Relaxed crystal structures

Na6Be8O11 (P-1), relaxed in r2SCAN:
{"group": "P-1", "cell": {"a": 5.204, "b": 6.379, "c": 8.228, "alpha": 103.01, "beta": 94.43, "gamma": 103.22}, "sites": [["Na", "2i", 0.0337, 0.2584, 0.5812], ["Na", "2i", 0.1949, 0.7701, 0.7822], ["Na", "2i", 0.2208, 0.3866, 1.0003], ["Be", "2i", 0.1658, 0.9751, 0.1524], ["Be", "2i", 0.4447, 0.429, 0.3638], ["Be", "2i", 0.4642, 0.735, 0.2549], ["Be", "2i", 0.4763, 0.1364, 0.4493], ["O", "1a", 0, 0, 0], ["O", "2i", 0.2136, 0.7462, 0.149], ["O", "2i", 0.2589, 0.1723, 0.3115], ["O", "2i", 0.3311, 0.6124, 0.4914], ["O", "2i", 0.3633, 0.0501, 0.613], ["O", "2i", 0.4273, 0.4762, 0.7814]]}
